Relaxed structures: Fm-3m LaSb(100) on Fm-3m Al(100)

5 cells of LaSb(100) on 13 of Al(100), with [031] along [015]; the film is strained by −1.9% and −1.9% in the plane and +0.5% along its normal. The learned potential PET-MAD placed the film on the substrate, for up to three pairs of terminations. DFT then relaxed up to 6 Å on each side of the interface, with the rest of the substrate held and the rest of the film rigid, and the same atoms of each slab alone.

The interface (78 Al, 20 La and 20 Sb atoms), relaxed in r2SCAN+rVV10:
118
Lattice="-8.4381 -5.6254 0 5.6254 -8.4381 0 0 0 35.84" pbc="T T F"
Al -1.409 -12.661 6.59
Al -4.221 -9.848 6.59
Al -1.409 -9.848 6.59
Al 1.404 -9.848 6.59
Al -7.034 -7.035 6.59
Al -4.221 -7.035 6.59
Al -1.409 -7.035 6.59
Al 1.404 -7.035 6.59
Al 4.217 -7.035 6.59
Al -4.221 -4.223 6.59
Al -1.409 -4.223 6.59
Al 1.404 -4.223 6.59
Al -1.409 -1.41 6.59
Al -2.815 -11.252 8.619
Al -0.003 -11.252 8.619
Al -5.628 -8.44 8.619
Al -2.815 -8.44 8.619
Al -0.003 -8.44 8.619
Al 2.81 -8.44 8.619
Al -5.628 -5.627 8.619
Al -2.815 -5.627 8.619
Al -0.002 -5.627 8.619
Al 2.81 -5.627 8.619
Al -2.815 -2.814 8.619
Al -0.002 -2.814 8.619
Al -0.003 -0.002 8.619
Al -1.407 -12.657 10.633
Al -4.219 -9.845 10.633
Al -1.407 -9.845 10.633
Al 1.406 -9.845 10.633
Al -7.032 -7.032 10.633
Al -4.219 -7.032 10.633
Al -1.407 -7.032 10.633
Al 1.406 -7.032 10.633
Al 4.219 -7.032 10.633
Al -4.219 -4.219 10.633
Al -1.407 -4.219 10.633
Al 1.406 -4.219 10.633
Al -1.407 -1.407 10.633
Al -2.813 -14.057 12.624
Al 0.001 -11.258 12.623
Al -2.807 -11.25 12.624
Al 2.822 -8.453 12.625
Al -5.61 -8.428 12.625
Al -2.827 -8.448 12.623
Al -0.013 -8.429 12.632
Al -5.632 -5.625 12.623
Al -2.804 -5.612 12.633
Al 0.001 -5.624 12.608
Al 2.804 -5.639 12.633
Al -2.822 -2.797 12.624
Al 0.013 -2.821 12.633
Al -1.416 -9.854 14.609
Al -7.02 -7.022 14.611
Al -1.421 -7.036 14.607
Al 1.413 -7.047 14.61
Al 4.229 -7.042 14.61
Al -4.228 -4.208 14.61
Al -1.412 -4.202 14.608
Al 1.423 -4.21 14.611
Al -1.408 -12.656 14.687
Al -4.225 -9.884 14.654
Al 1.369 -9.838 14.651
Al -4.214 -6.994 14.652
Al -1.366 -1.411 14.656
Al -0.001 -5.621 16.415
Al -2.813 -8.441 16.538
Al -2.815 -2.808 16.545
Al -0.024 -11.212 16.647
Al -5.619 -8.438 16.558
Al 2.813 -8.44 16.55
Al -5.588 -5.602 16.643
Al -2.851 -11.275 16.659
Al -0.055 -8.393 16.747
Al 2.769 -5.68 16.746
Al -2.769 -5.569 16.75
Al 0.056 -2.854 16.749
Al 0.024 -0.037 16.656
Sb -1.41 -12.614 19.442
Sb 0.912 -8.674 19.4
Sb -3.097 -6.503 19.406
Sb 3.081 -4.666 19.393
Sb -0.925 -2.496 19.399
La -2.153 -9.557 19.483
La 3.968 -7.728 19.474
La -6.301 -7.239 19.477
La -3.975 -3.438 19.486
La -0.009 -5.584 19.579
La -1.413 -12.616 22.716
Sb -2.255 -9.521 22.729
La 0.847 -8.684 22.716
Sb 3.931 -7.832 22.727
Sb -6.196 -7.273 22.728
La -3.107 -6.437 22.718
La 3.094 -4.731 22.713
Sb -3.943 -3.335 22.731
La -0.858 -2.483 22.715
Sb -0.006 -5.584 22.754
Sb -1.415 -12.615 25.984
La -2.254 -9.523 26.002
Sb 0.835 -8.677 25.984
La 3.934 -7.835 26.002
La -6.192 -7.273 26.002
Sb -3.103 -6.427 25.984
La -0.004 -5.585 26.002
Sb 3.085 -4.739 25.984
La -3.942 -3.335 26.002
Sb -0.852 -2.489 25.984
La -1.412 -12.612 29.149
La 0.838 -8.674 29.149
La -3.099 -6.424 29.149
La 3.088 -4.736 29.149
La -0.849 -2.486 29.149
Sb -2.258 -9.517 29.314
Sb 3.93 -7.829 29.314
Sb -6.196 -7.266 29.314
Sb -0.008 -5.579 29.314
Sb -3.946 -3.329 29.314

The strained slab of Fm-3m LaSb(100) alone (20 La and 20 Sb atoms), relaxed in r2SCAN+rVV10:
40
Lattice="-8.4381 -5.6254 0 5.6254 -8.4381 0 0 0 23.04" pbc="T T F"
Sb -1.412 -12.617 6.572
Sb 0.838 -8.679 6.572
Sb -3.1 -6.429 6.572
Sb 3.088 -4.742 6.572
Sb -0.85 -2.491 6.572
La -2.256 -9.524 6.683
La 3.932 -7.836 6.683
La -6.194 -7.273 6.683
La -0.006 -5.586 6.683
La -3.944 -3.336 6.683
La -1.412 -12.622 9.859
Sb -2.256 -9.528 9.891
La 0.838 -8.685 9.859
Sb 3.932 -7.841 9.891
Sb -6.194 -7.278 9.891
La -3.1 -6.434 9.859
Sb -0.006 -5.591 9.891
La 3.088 -4.747 9.859
Sb -3.944 -3.34 9.891
La -0.85 -2.497 9.859
Sb -1.413 -12.63 13.144
Sb 0.837 -8.692 13.144
Sb -3.1 -6.442 13.144
Sb 3.087 -4.754 13.144
Sb -0.85 -2.504 13.144
La -2.252 -9.538 13.162
La 3.936 -7.851 13.162
La -6.19 -7.288 13.162
La -0.002 -5.601 13.162
La -3.939 -3.35 13.162
La -1.41 -12.627 16.309
La 0.84 -8.689 16.309
La -3.097 -6.439 16.309
La 3.091 -4.751 16.309
La -0.847 -2.501 16.309
Sb -2.256 -9.532 16.474
Sb 3.932 -7.844 16.474
Sb -6.194 -7.282 16.474
Sb -0.006 -5.594 16.474
Sb -3.944 -3.344 16.474
